Relaxed surfaces of Gd2Ge2O7 (P1)

Miller indices refer to the conventional cell with roughly a = 6.8 Å, b = 6.9 Å, c = 18.5 Å, alpha = 88.5°, beta = 85.5°, gamma = 87.9°. A slab's termination, or an adsorbate's site, needn't be the most stable one. Unless it was free, the lattice is the bulk crystal's, which may come from another functional.

A (001) slab (12 Gd, 12 Ge and 42 O atoms), relaxed in r2SCAN with the first 32 atoms held:
66
Lattice="6.8017 0 0 0.2035 6.8534 0 0 0 32.9828" pbc="T T F"
O 6.148 1.78 11.922
Gd 6.084 4.083 11.918
O 1.476 5.004 12.415
O 3.608 0.384 12.459
O 4.017 3.445 12.815
O 5.851 5.805 13.614
O 1.171 0.672 14.144
Ge 4.428 6.7 14.122
O 6.595 3.351 14.174
O 3.3 5.55 14.747
Ge 0.75 2.117 14.995
Gd 1.006 5.333 15.018
Gd 4.41 3.561 15.093
O 4.541 1.173 15.185
O 2.123 3.173 15.408
O 5.81 5.208 16.468
O 0.121 1.809 16.581
O 1.756 5.215 17.249
O 4.332 3.082 17.439
Gd 5.016 0.725 17.502
O 2.779 0.838 17.827
Gd 1.874 2.93 17.818
Ge 5.42 4.377 18.012
Ge 1.983 6.424 18.463
O 0.218 0.504 18.824
O 6.756 3.673 18.902
O 4.636 5.634 18.914
O 2.557 3.005 19.999
O 4.867 1.188 20.082
O 2.111 5.915 20.112
Ge 6.572 0.593 20.552
Ge 3.836 2.36 20.958
O 3.851 2.755 7.737
O 4.435 6 8.13
O 6.566 1.358 8.216
O 1.718 4.594 8.315
Gd 6.577 5.889 8.639
Ge 5.235 2.416 8.698
Gd 1.937 2.332 8.818
Ge 3.029 5.562 8.99
O 6.136 3.72 9.483
O 1.786 0.05 9.583
O 4.198 1.571 9.962
O 3.6 4.726 10.484
O 6.156 6.257 10.819
O 1.771 2.618 11.094
Ge 4.909 0.754 11.326
Ge 2.712 3.926 11.792
Gd 1.201 0.454 11.879
Gd 0.644 4.057 21.086
Gd 4.012 5.708 21.257
O 6.319 5.976 21.302
O 0.519 1.799 21.502
O 4.888 3.598 21.643
O 3.316 1.156 22.18
O 2.347 4.182 22.634
O 4.488 5.918 23.537
Gd 1.056 1.759 23.746
Ge 4.141 0.746 23.841
O 1.317 6.535 23.917
O 5.608 1.641 23.985
Gd 4.567 3.755 24.239
O 0.141 3.919 24.187
Ge 1.631 4.887 24.197
O 3.111 1.767 24.777
O 2.819 4.465 25.365

A (001) slab (12 Gd, 12 Ge and 42 O atoms), relaxed in r2SCAN with the first 33 atoms held:
66
Lattice="6.8017 0 0 0.2035 6.8534 0 0 0 33.0106" pbc="T T F"
Ge 4.153 3.907 12.089
Ge 0.717 5.954 12.54
O 5.753 0.034 12.9
O 5.489 3.203 12.979
O 3.369 5.164 12.99
O 1.29 2.535 14.076
O 3.6 0.718 14.158
O 0.845 5.445 14.189
Ge 5.305 0.123 14.628
Ge 2.57 1.891 15.034
Gd 6.165 3.534 15.147
Gd 2.791 5.369 15.383
O 5.084 5.516 15.436
O 3.653 3.175 15.582
O 6.101 1.231 15.663
O 2.114 0.987 16.482
O 1.106 4.302 16.484
O 5.825 3.114 17.63
O 3.358 5.058 17.849
Gd 0.128 0.943 17.94
Gd 3.56 2.734 17.934
Ge 0.411 4.124 18.063
O 4.65 0.704 18.228
O 6.811 5.61 18.841
O 1.349 2.875 18.867
Ge 3.713 6.411 18.852
O 2.102 0.47 19.369
O 3.941 2.824 20.195
O 4.34 5.885 20.532
O 6.471 1.251 20.594
Gd 1.873 2.163 21.082
O 1.796 4.475 21.075
Gd 6.738 5.783 21.101
O 5.02 5.392 7.834
O 5.415 2.565 8.202
O 2.372 4.565 8.534
O 0.486 6.802 8.653
Ge 3.689 5.645 8.828
Gd 6.84 4.71 8.952
Ge 6.435 1.452 9.092
Gd 3.375 2.599 9.188
O 3.213 0.368 9.474
O 1.005 2.532 9.535
O 4.469 4.761 10.478
O 5.566 1.487 10.664
O 0.503 4.755 11.304
O 3.09 2.604 11.525
Gd 3.766 0.302 11.72
Gd 0.599 2.464 11.857
O 1.517 0.391 11.986
Ge 5.24 2.325 21.219
Ge 3.041 5.502 21.663
O 6.179 3.637 21.909
O 1.995 6.849 22.171
O 4.338 1.53 22.518
O 3.749 4.682 23.028
O 6.16 6.204 23.406
O 1.81 2.538 23.522
Ge 4.916 0.687 24.006
Gd 6.017 3.924 24.185
Ge 2.715 3.843 24.299
Gd 1.369 0.366 24.351
O 6.226 1.657 24.679
O 1.383 4.901 24.782
O 3.51 0.248 24.865
O 4.1 3.509 25.26

A (10-1) slab (24 Gd, 24 Ge and 84 O atoms), relaxed in r2SCAN with the first 54 atoms held:
132
Lattice="6.8564 0 0 0.709 20.1106 0 0 0 27.4892" pbc="T T F"
O 2.353 2.117 11.423
O 5.867 13.339 11.37
O 6.012 17.15 11.586
Gd 0.568 9.333 11.835
Ge 3.677 3.137 11.916
Ge 4.23 9.919 11.9
O 6.611 0.882 12.025
Ge 0.482 12.752 12.042
Gd 3.385 6.85 12.166
Gd 1.351 16.427 12.182
O 1.002 7.014 12.315
O 1.614 14.005 12.326
Ge 4.538 16.615 12.305
O 4.93 19.926 12.359
Ge 6.523 5.93 12.486
Gd 3.918 13.531 12.529
Gd 2.621 19.99 12.489
O 0.185 4.152 12.573
O 3.257 4.606 12.722
O 3.567 11.277 12.787
O 5.073 8.65 12.854
O 3.318 17.743 12.877
O 0.407 11.349 13.146
Ge 5.31 0.833 13.223
O 4.594 2.445 13.312
O 0.936 18.532 13.431
O 4.736 15.444 13.569
O 1.708 9.24 13.92
O 5.671 6.043 14.017
O 1.289 2.032 14.123
Ge 0.565 3.637 14.221
O 5.871 13.223 14.217
O 3.24 6.884 14.541
O 1.453 15.886 14.584
Ge 6.377 11.654 14.747
O 2.976 13.332 14.75
O 3.343 19.997 14.72
O 5.706 0.318 14.868
Gd 3.957 4.603 14.956
Gd 2.881 11.061 15
Ge 6.922 18.632 14.952
O 1.656 4.66 15.076
Ge 2.035 8.034 15.123
O 5.161 10.466 15.058
O 5.559 17.588 15.065
Gd 5.257 8.119 15.26
Gd 3.242 17.773 15.279
O 6.122 3.594 15.416
Ge 2.206 1.353 15.524
Gd 5.853 15.097 15.524
Ge 2.37 14.73 15.556
O 0.603 7.44 15.888
O 0.817 11.456 15.882
O 3.532 2.373 16.009
O 5.475 1.73 7.088
O 1.667 6.68 7.641
O 1.445 19.618 7.841
Ge 6.836 1.106 7.96
O 5.931 10.774 8.078
O 3.283 4.277 8.305
O 1.332 2.094 8.55
O 2.616 10.586 8.495
O 1.247 13.313 8.538
Gd 3.733 1.962 8.641
O 2.907 17.257 8.567
Ge 1.93 5.36 8.723
O 4.79 7.994 8.695
Gd 2.495 8.408 8.793
O 5.239 14.949 8.809
O 6.053 17.805 8.831
Ge 5.817 9.366 9.031
Gd 2.855 15.171 9.086
Ge 2.548 18.872 9.062
Gd 5.045 5.585 9.172
Gd 5.884 12.694 9.196
Ge 2.194 12.032 9.288
O 0.405 4.736 9.387
Ge 6.238 16.24 9.373
O 3.955 19.915 9.406
O 5.868 1.118 9.504
O 0.434 8.685 9.682
O 3.597 12.932 9.891
O 2.912 6.268 9.98
O 0.861 15.687 10.054
O 4.732 3.351 10.497
Gd 6.156 19.309 10.499
Gd 0.27 2.701 10.584
O 5.409 10.297 10.646
O 1.648 18.796 10.623
O 1.036 11.644 10.666
O 5.373 6.18 11.215
O 2.888 8.995 11.167
O 3.491 15.658 11.216
O 3.149 8.961 16.164
O 1.228 18.436 16.209
O 3.682 15.672 16.272
O 4.926 5.829 16.773
O 1.192 14.345 16.804
O 1.141 1.173 16.926
Gd 5.611 1.774 16.884
O 5.576 13.105 16.878
Gd 0.456 5.314 16.987
O 5.696 8.893 17.375
O 3.015 11.673 17.404
O 3.669 18.364 17.441
O 6.11 15.996 17.671
O 6.854 3.379 17.934
O 2.627 4.705 17.998
Ge 0.33 8.409 18.086
Gd 0.548 12.062 18.051
Ge 4.364 12.643 18.085
O 6.173 19.865 18.068
Ge 4.021 5.778 18.345
Gd 3.724 9.529 18.349
Gd 1.525 18.957 18.285
Ge 0.704 15.289 18.351
O 1.327 9.733 18.52
O 0.513 6.836 18.624
Gd 4.083 16.163 18.649
O 1.766 16.649 18.712
Ge 4.636 19.241 18.723
Gd 2.129 2.526 18.811
O 3.64 7.386 18.822
O 4.533 2.416 18.897
O 5.255 11.315 18.878
O 3.791 14.02 18.942
O 2.572 0.226 19.127
O 0.538 13.9 19.327
Ge 5.88 3.417 19.476
O 5.133 5.022 19.553
O 4.872 17.928 19.812
O 0.387 2.808 20.356

A (100) slab (24 Gd, 24 Ge and 84 O atoms), relaxed in r2SCAN with the first 70 atoms held:
132
Lattice="6.8564 0 0 0.5071 18.4713 0 0 0 31.0478" pbc="T T F"
Ge 1.834 3.489 12.015
Gd 1.149 12.383 12.077
Gd 5.055 3.523 12.173
Ge 4.336 12.518 12.257
O 0.401 2.672 12.535
Gd 0.212 0.429 12.732
O 4.74 0.958 12.828
O 4.959 5.8 12.774
Gd 2.679 6.38 12.921
Ge 6.175 7.024 12.882
O 5.669 8.679 12.913
O 4.534 10.99 13.052
O 3.116 13.387 13.175
O 2.929 3.992 13.325
O 2.86 18.099 13.319
O 4.728 15.617 13.424
O 2.774 8.603 13.451
O 7.118 16.734 13.469
Gd 2.419 15.633 13.569
O 0.615 6.455 13.884
O 0.734 13.943 13.963
Ge 3.677 0.421 14.128
O 1.251 11.063 14.156
O 5.34 3.408 14.473
Ge 5.817 16.283 14.581
Ge 2.168 9.647 14.681
Gd 5.652 10.003 14.775
O 0.185 1.156 15.089
O 5.358 12.503 15.183
O 5.102 17.771 15.209
O 3.257 1.533 15.382
O 2.904 6.168 15.393
Gd 3.04 12.605 15.447
Ge 6.72 13.524 15.429
O 5.463 7.655 15.52
Ge 6.523 2.858 15.607
Gd 3.385 3.832 15.616
O 3.484 10.265 15.687
O 3.142 14.887 15.671
O 1.002 3.937 15.811
O 1.026 8.845 15.803
O 1.796 17.109 15.832
O 6.213 15.244 15.956
Gd 0.568 6.282 16.141
Ge 4.23 6.812 16.4
Ge 0.565 0.115 16.466
O 1.043 12.976 16.575
O 5.073 5.295 16.87
Ge 2.713 15.996 16.923
O 5.671 2.449 17.086
O 5.867 10.211 17.054
Gd 3.957 0.777 17.485
Ge 0.482 9.431 17.489
O 1.656 0.79 17.616
O 6.629 18.142 17.577
O 3.567 7.791 17.693
O 3.488 12.455 17.715
O 4.039 16.793 17.724
O 3.24 3.064 17.863
O 1.708 5.491 18.073
O 0.407 7.737 18.056
Gd 3.918 10 18.211
O 1.614 10.514 18.18
O 1.645 15.459 18.214
Gd 6.183 15.975 18.312
O 6.012 13.725 18.543
Ge 2.035 3.95 18.798
Gd 1.351 12.844 18.86
Gd 5.257 3.984 18.956
Ge 4.538 12.978 19.04
O 4.75 2.66 7.923
O 6.829 0.635 8.326
O 2.551 5.739 8.7
O 5.405 6.816 8.736
Ge 6.145 2.209 8.868
O 0.578 3.451 8.888
Gd 3.068 3.524 8.932
O 1.741 16.53 9.046
Gd 0.316 5.699 9.427
Ge 3.983 6.364 9.602
Ge 0.833 17.943 9.6
O 4.048 14.577 9.847
O 4.591 4.751 10.202
O 5.239 9.673 10.246
Ge 2.628 15.479 10.228
O 5.462 1.883 10.461
O 6.238 17.491 10.525
O 1.351 0.314 10.748
O 3.328 7.382 10.875
Gd 3.653 0.241 10.975
O 2.945 2.568 11.01
O 3.125 11.884 11.077
O 6.962 7.369 11.224
Ge 6.509 9.126 11.196
O 1.343 14.765 11.232
O 1.397 5.024 11.317
O 1.038 10.122 11.342
Gd 5.649 15.375 11.305
O 3.53 16.59 11.31
Gd 3.381 9.664 11.439
O 5.847 13.135 11.701
O 0.551 3.227 19.322
O 5.293 6.221 19.642
Gd 2.929 6.763 19.695
O 3.35 18.292 19.719
Gd 0.772 1.032 19.791
O 5.016 1.615 19.775
Ge 6.541 7.429 19.768
O 4.882 11.475 19.813
O 5.904 9.054 19.907
O 3.242 4.504 19.982
O 3.412 13.906 20.013
Gd 2.697 16.147 20.119
O 3.046 9.033 20.191
O 5.029 16.123 20.264
O 0.868 14.553 20.509
O 0.66 17.392 20.523
O 1.004 6.902 20.7
Ge 3.761 0.904 20.821
O 1.855 11.665 20.771
O 2.347 1.786 21.257
Ge 2.381 10.051 21.437
Ge 6.064 16.916 21.44
Gd 5.993 10.554 21.587
O 5.166 18.338 21.994
Gd 3.401 12.846 22.09
O 5.826 12.944 22.138
Ge 7.11 14.171 22.125
O 0.971 9.632 22.323
O 3.793 10.647 22.392
O 6.417 15.745 22.693
O 1.711 13.805 23.01

A (102) slab (24 Gd, 24 Ge and 84 O atoms), relaxed in r2SCAN with the first 53 atoms held:
132
Lattice="6.8564 0 0 0.1033 22.1817 0 0 0 28.2749" pbc="T T F"
O 1.443 8.548 11.98
O 0.491 13.757 12.057
O 3.116 6.205 12.375
Gd 5.981 8.895 12.373
O 3.837 9.903 12.408
O 3.234 17.079 12.396
O 3.484 2.199 12.452
Ge 0.871 12.09 12.51
O 3.562 13.876 12.519
O 3.67 21.197 12.527
O 0.51 20.933 12.781
O 5.645 15.915 12.947
O 6.427 11.06 13.117
O 5.264 18.847 13.066
O 0.734 6.164 13.338
Ge 0.482 0.437 13.368
O 5.358 4.278 13.423
O 5.867 1.32 13.501
Ge 6.828 14.787 13.508
Gd 2.984 19.215 13.536
Gd 3.04 4.198 13.694
Gd 4.262 11.991 13.721
O 1.962 11.921 13.833
O 4.728 7.817 13.935
Ge 6.48 19.749 13.9
Gd 2.419 7.742 14.06
Gd 3.69 15.552 14.111
Ge 6.72 4.936 14.242
Gd 3.918 0.446 14.287
O 1.307 15.515 14.329
O 0.92 18.686 14.344
O 5.976 13.558 14.428
O 1.614 0.872 14.577
O 0.262 8.674 14.655
O 1.043 3.802 14.813
O 5.975 21.039 14.937
O 3.142 5.866 15.267
Ge 5.817 7.637 15.258
O 3.079 20.65 15.315
O 3.488 2.691 15.397
O 2.86 9.846 15.371
Gd 0.719 10.839 15.396
O 3.546 13.569 15.418
O 3.21 17.536 15.363
O 6.213 5.974 15.71
O 5.247 11.199 15.796
O 5.378 15.942 15.998
Gd 0.874 17.168 16.024
O 5.769 18.634 16.373
O 4.736 0.601 16.46
Ge 4.184 9.979 16.496
O 0.908 12.733 16.612
Ge 4.536 17.429 16.553
O 1.108 9.571 7.702
O 5.099 8.241 7.821
O 4.19 11.554 8.121
Gd 2.95 7.91 8.304
Ge 6.618 8.687 8.511
Gd 2.075 11.432 8.7
O 6.869 12.5 8.84
O 0.761 7.36 9.096
Ge 5.461 11.51 9.276
O 3.014 9.576 9.712
O 3.118 6.325 9.786
O 6.156 9.931 9.819
O 2.537 13.649 9.781
O 3.536 17.433 9.81
O 3.392 2.263 9.891
Gd 0.434 14.528 9.874
O 2.863 21.187 9.889
O 5.159 14.968 10.248
O 0.755 16.595 10.542
O 5.487 19.747 10.493
Gd 0.776 20.957 10.538
O 5.488 0.18 10.615
O 5.367 4.613 10.703
O 4.831 12.222 10.806
Ge 3.969 13.824 10.794
Ge 4.335 21.11 10.806
Ge 2.237 17.508 10.924
Gd 0.948 5.985 10.978
Ge 4.342 5.983 11.027
O 5.623 7.199 11.116
O 1.62 11.296 11.119
Ge 2.265 2.293 11.163
Gd 5.334 17.505 11.152
Gd 5.363 2.361 11.296
Ge 2.519 9.737 11.343
O 1.425 3.817 11.52
O 1.62 19.045 11.466
O 1.031 1.031 11.634
Gd 1.355 2.223 16.492
O 5.077 8.421 16.684
Ge 2.335 13.705 16.703
Ge 4.362 2.243 16.903
Gd 5.573 13.639 16.896
Ge 2.71 5.866 16.968
O 1.881 7.482 17.03
Ge 2.49 20.793 16.951
O 1.998 15.366 17.126
Gd 5.968 20.932 17.107
O 1.274 22.036 17.228
O 5.921 3.026 17.256
O 1.429 19.332 17.299
O 1.511 4.728 17.495
Gd 6.248 5.128 17.842
O 3.032 2.342 17.984
O 4.132 6.012 18.012
O 0.49 9.698 18.019
O 3.585 10.052 18.096
O 3.767 17.429 18.121
O 3.838 20.518 18.071
O 3.324 13.316 18.154
O 0.342 17.239 18.433
Ge 1.201 8.124 18.555
O 5.768 12.099 18.633
O 5.392 14.96 18.769
O 6.652 7.121 18.967
Ge 0.91 18.861 18.961
Gd 4.556 8.131 19.06
Gd 3.046 15.595 19.15
Ge 6.823 10.879 19.328
O 6.37 19.855 19.258
Gd 3.653 11.577 19.591
Ge 6.459 16.059 19.638
O 2.461 8.115 19.729
Gd 4.319 18.941 19.684
O 1.477 11.366 20.022
O 2.163 18.726 20.121
O 5.481 10.001 20.156
O 1.103 15.393 20.213
O 5.243 17.014 20.486
